Relaxed structures: Fm-3m SrF2(111) on R-3m Ba2NF(01-12)

2 cells of SrF2(111) on 1 of Ba2NF(01-12), with [10-1] along [2-1-10]; the film is strained by −1.6% and −2.6% in the plane and +2.0% along its normal. The learned potential PET-MAD placed the film on the substrate, for up to three pairs of terminations. DFT then relaxed up to 6 Å on each side of the interface, with the rest of the substrate held and the rest of the film rigid, and the same atoms of each slab alone.

The interface (14 Ba, 31 F, 7 N and 12 Sr atoms), relaxed in r2SCAN+rVV10:
64
Lattice="3.9768 0 0 0 6.9592 0 0 0 57.6" pbc="T T F"
Ba 1.991 1.619 7.177
N 3.967 0.681 8.458
F 1.989 3.674 8.799
Ba 1.988 6.204 9.866
Ba 3.972 2.483 10.385
F 0.01 4.967 11.653
N 1.993 1.31 11.874
Ba 0 0.239 13.375
Ba 1.988 3.454 13.468
N 0 2.414 15.047
F 1.988 5.894 15.047
Ba 1.988 1.375 16.627
Ba 0 4.59 16.719
F 0 0.071 18.298
N 1.988 3.55 18.298
Ba 0 2.511 19.878
Ba 1.988 5.726 19.97
F 1.988 1.207 21.55
N 0 4.687 21.55
Ba 1.988 3.647 23.129
Ba 0 6.862 23.221
N 1.992 5.838 24.76
F 0.007 2.164 24.951
Ba 0.005 4.64 26.233
Ba 1.991 0.982 26.658
F 1.995 3.511 27.804
N 0.01 6.5 28.104
Ba 1.999 5.594 29.371
F 0.018 3.965 31.719
F 2.006 0.384 31.776
Sr 2.007 2.745 32.524
Sr 0.018 6.247 32.65
F 0.018 1.618 33.455
F 2.006 5.051 33.483
F 2.007 2.77 35.073
F 0.018 6.262 35.115
Sr 0.018 1.621 35.963
Sr 2.006 5.083 35.975
F 2.007 0.448 36.841
F 0.018 3.927 36.841
F 0.018 1.616 38.496
F 2.007 5.096 38.496
Sr 2.007 0.452 39.369
Sr 0.018 3.931 39.369
F 2.007 2.767 40.242
F 0.018 6.247 40.242
F 2.007 0.456 41.896
F 0.018 3.936 41.896
Sr 2.007 2.771 42.769
Sr 0.018 6.251 42.769
F 0.018 1.607 43.642
F 2.007 5.087 43.642
F 2.007 2.776 45.296
F 0.018 6.256 45.296
Sr 0.014 1.611 46.172
Sr 2.002 5.091 46.172
F 2.008 0.446 47.051
F 0.02 3.926 47.051
F 0.019 1.623 48.674
F 2.008 5.102 48.674
Sr 2.007 0.46 49.558
Sr 0.018 3.939 49.558
F 2.009 2.775 50.425
F 0.021 6.254 50.425

The strained slab of Fm-3m SrF2(111) alone (24 F and 12 Sr atoms), relaxed in r2SCAN+rVV10:
36
Lattice="3.9768 0 0 0 6.9592 0 0 0 32" pbc="T T F"
F 2.012 0.483 6.648
F 0.023 3.963 6.646
Sr 2.01 2.801 7.514
Sr 0.023 6.28 7.514
F 0.023 1.636 8.396
F 2.011 5.115 8.396
F 2.01 2.809 10.017
F 0.021 6.29 10.017
Sr 0.02 1.645 10.894
Sr 2.009 5.124 10.895
F 2.009 0.48 11.77
F 0.02 3.96 11.77
F 0.02 1.649 13.425
F 2.009 5.128 13.425
Sr 2.009 0.484 14.298
Sr 0.021 3.964 14.298
F 2.009 2.8 15.171
F 0.02 6.279 15.171
F 2.009 0.489 16.825
F 0.02 3.969 16.825
Sr 2.009 2.804 17.698
Sr 0.021 6.284 17.698
F 0.02 1.64 18.571
F 2.009 5.12 18.571
F 2.009 2.809 20.225
F 0.02 6.288 20.225
Sr 0.016 1.644 21.101
Sr 2.004 5.124 21.101
F 2.01 0.479 21.98
F 0.022 3.959 21.98
F 0.021 1.655 23.603
F 2.01 5.135 23.603
Sr 2.009 0.493 24.486
Sr 0.021 3.972 24.486
F 2.011 2.807 25.354
F 0.023 6.287 25.354
